Relaxed structures: Pnma NiSi(001) on P63/mmc TiSe(10-10)

4 cells of NiSi(001) on 3 of TiSe(10-10), with [010] along [0001]; the film is strained by +1.4% and +0.3% in the plane and −1.2% along its normal. The learned potential PET-MAD placed the film on the substrate, for up to three pairs of terminations. DFT then relaxed up to 6 Å on each side of the interface, with the rest of the substrate held and the rest of the film rigid, and the same atoms of each slab alone.

The interface (40 Ni, 24 Se, 40 Si and 24 Ti atoms), relaxed in r2SCAN+rVV10:
128
Lattice="0 6.7532 0 -10.2441 0 0 0 0 38.4" pbc="T T F"
Se -6.831 1.687 6.864
Se -3.416 1.687 6.864
Se -0.001 1.687 6.864
Ti -8.539 0.195 8.145
Ti -5.125 0.195 8.145
Ti -1.71 0.195 8.145
Ti -8.538 3.178 8.143
Ti -5.123 3.178 8.143
Ti -1.708 3.178 8.143
Se -6.83 5.065 8.729
Se -3.416 5.065 8.729
Se -0.001 5.065 8.729
Se -8.541 1.69 10.054
Se -5.126 1.69 10.054
Se -1.712 1.69 10.054
Ti -6.833 6.711 10.847
Ti -3.418 6.711 10.847
Ti -0.003 6.711 10.847
Ti -6.833 3.418 10.85
Ti -3.418 3.418 10.85
Ti -0.003 3.418 10.85
Se -8.539 5.067 11.857
Se -5.124 5.067 11.857
Se -1.709 5.067 11.857
Se -3.405 1.699 12.885
Se -0.008 1.687 12.867
Se -6.832 1.784 12.862
Ti -1.724 6.75 13.702
Ti -8.397 0.026 13.813
Ti -5.245 0.034 13.839
Ti -5.001 3.401 13.844
Ti -8.684 3.384 13.907
Ti -1.667 3.331 14.107
Se -6.822 5.031 14.772
Se -10.24 5.173 14.84
Se -3.411 5.15 14.804
Se -5.165 1.73 15.846
Se -8.525 1.61 15.856
Se -1.697 1.435 16.005
Ti -0.134 3.356 16.624
Ti -3.219 3.407 16.678
Ti -6.837 6.669 16.745
Ti -3.704 0.206 17.315
Se -8.358 4.684 17.521
Se -5.181 4.86 17.533
Ti -9.834 0.138 17.583
Se -1.694 5.126 17.783
Ti -6.045 2.236 18.248
Si -3.583 2.091 19.069
Si -9.481 2.194 19.063
Ni -7.694 0.682 19.55
Ni -2.495 0.201 19.734
Si -4.26 5.444 19.666
Si -9.016 5.506 19.667
Ni -7.713 3.651 19.769
Ni -2.457 3.96 19.752
Ni -5.051 0.651 20.317
Ni -10.198 0.457 20.415
Ni -5.026 3.531 20.457
Ni -10.177 3.76 20.562
Si -1.525 2.088 20.81
Si -6.647 5.541 20.76
Si -6.691 2.091 21.025
Si -1.459 5.478 21.071
Si -3.352 0.415 21.888
Si -8.465 0.454 21.864
Si -3.328 3.777 21.922
Si -8.473 3.751 21.982
Ni -4.986 5.481 22.406
Ni -10.109 2.067 22.504
Ni -4.933 2.077 22.535
Ni -10.019 5.5 22.519
Ni -2.388 2.083 23.122
Ni -7.494 5.503 23.098
Ni -7.488 2.071 23.191
Ni -2.391 5.479 23.189
Si -5.88 0.387 23.737
Si -0.772 0.41 23.741
Si -5.897 3.802 23.708
Si -0.774 3.777 23.703
Si -9.188 2.095 24.68
Si -4.066 2.095 24.68
Si -9.188 5.471 24.68
Si -4.066 5.471 24.68
Ni -7.581 0.406 25.24
Ni -2.459 0.406 25.24
Ni -7.581 3.783 25.24
Ni -2.459 3.783 25.24
Ni -10.142 0.405 25.924
Ni -5.019 0.405 25.924
Ni -10.142 3.782 25.924
Ni -5.019 3.782 25.924
Si -6.627 2.094 26.483
Si -1.505 2.094 26.483
Si -6.627 5.471 26.483
Si -1.505 5.471 26.483
Si -8.454 0.408 27.422
Si -3.332 0.408 27.422
Si -8.454 3.785 27.422
Si -3.332 3.785 27.422
Ni -10.053 2.095 27.983
Ni -4.931 2.095 27.983
Ni -10.053 5.472 27.983
Ni -4.931 5.472 27.983
Ni -7.517 2.096 28.655
Ni -2.395 2.096 28.655
Ni -7.517 5.473 28.655
Ni -2.395 5.473 28.655
Si -5.933 0.408 29.154
Si -0.811 0.408 29.154
Si -5.933 3.784 29.154
Si -0.811 3.784 29.154
Si -9.203 2.097 30.221
Si -4.081 2.097 30.221
Si -9.203 5.473 30.221
Si -4.081 5.473 30.221
Ni -7.649 0.409 30.656
Ni -2.527 0.409 30.656
Ni -7.649 3.785 30.656
Ni -2.527 3.785 30.656
Ni -5.137 0.409 31.311
Ni -0.015 0.409 31.311
Ni -5.137 3.785 31.311
Ni -0.015 3.785 31.311
Si -6.607 2.096 31.65
Si -1.485 2.096 31.65
Si -6.607 5.472 31.65
Si -1.485 5.472 31.65

The strained slab of Pnma NiSi(001) alone (40 Ni and 40 Si atoms), relaxed in r2SCAN+rVV10:
80
Lattice="0 6.7532 0 -10.2441 0 0 0 0 25.6" pbc="T T F"
Si -8.761 2.062 6.528
Si -3.639 2.062 6.528
Si -9.402 5.438 6.959
Si -4.28 5.438 6.959
Ni -7.687 0.186 7.161
Ni -2.565 0.186 7.161
Ni -7.687 3.938 7.161
Ni -2.565 3.938 7.161
Ni -10.158 0.645 7.681
Ni -5.036 0.645 7.681
Ni -10.158 3.478 7.682
Ni -5.036 3.478 7.682
Si -6.745 2.062 8.223
Si -1.623 2.062 8.223
Si -6.443 5.438 8.214
Si -1.321 5.438 8.214
Si -8.505 0.401 9.271
Si -3.383 0.401 9.271
Si -8.505 3.722 9.271
Si -3.382 3.722 9.271
Ni -10.085 2.061 9.843
Ni -4.963 2.061 9.843
Ni -10.019 5.438 9.811
Ni -4.897 5.438 9.811
Ni -7.489 2.061 10.488
Ni -2.366 2.061 10.488
Ni -7.476 5.438 10.459
Ni -2.354 5.438 10.459
Si -5.879 0.367 11.058
Si -0.757 0.367 11.058
Si -5.879 3.756 11.058
Si -0.757 3.756 11.058
Si -9.165 2.062 12.013
Si -4.043 2.062 12.013
Si -9.165 5.438 12.013
Si -4.043 5.438 12.013
Ni -7.559 0.373 12.573
Ni -2.437 0.373 12.573
Ni -7.559 3.749 12.573
Ni -2.437 3.749 12.573
Ni -10.119 0.372 13.257
Ni -4.997 0.372 13.257
Ni -10.119 3.748 13.257
Ni -4.997 3.748 13.257
Si -6.604 2.061 13.816
Si -1.482 2.061 13.816
Si -6.604 5.438 13.816
Si -1.482 5.438 13.816
Si -8.432 0.375 14.755
Si -3.31 0.375 14.755
Si -8.432 3.751 14.755
Si -3.31 3.751 14.755
Ni -10.031 2.062 15.316
Ni -4.909 2.062 15.316
Ni -10.031 5.439 15.316
Ni -4.909 5.439 15.316
Ni -7.495 2.063 15.988
Ni -2.373 2.063 15.988
Ni -7.495 5.439 15.988
Ni -2.373 5.439 15.988
Si -5.91 0.374 16.487
Si -0.788 0.374 16.487
Si -5.91 3.751 16.487
Si -0.788 3.751 16.487
Si -9.18 2.064 17.554
Si -4.058 2.064 17.554
Si -9.18 5.44 17.554
Si -4.058 5.44 17.554
Ni -7.626 0.375 17.989
Ni -2.504 0.375 17.989
Ni -7.626 3.752 17.989
Ni -2.504 3.752 17.989
Ni -10.236 0.376 18.644
Ni -5.114 0.376 18.644
Ni -10.236 3.752 18.644
Ni -5.114 3.752 18.644
Si -6.584 2.062 18.983
Si -1.462 2.062 18.983
Si -6.584 5.439 18.983
Si -1.462 5.439 18.983
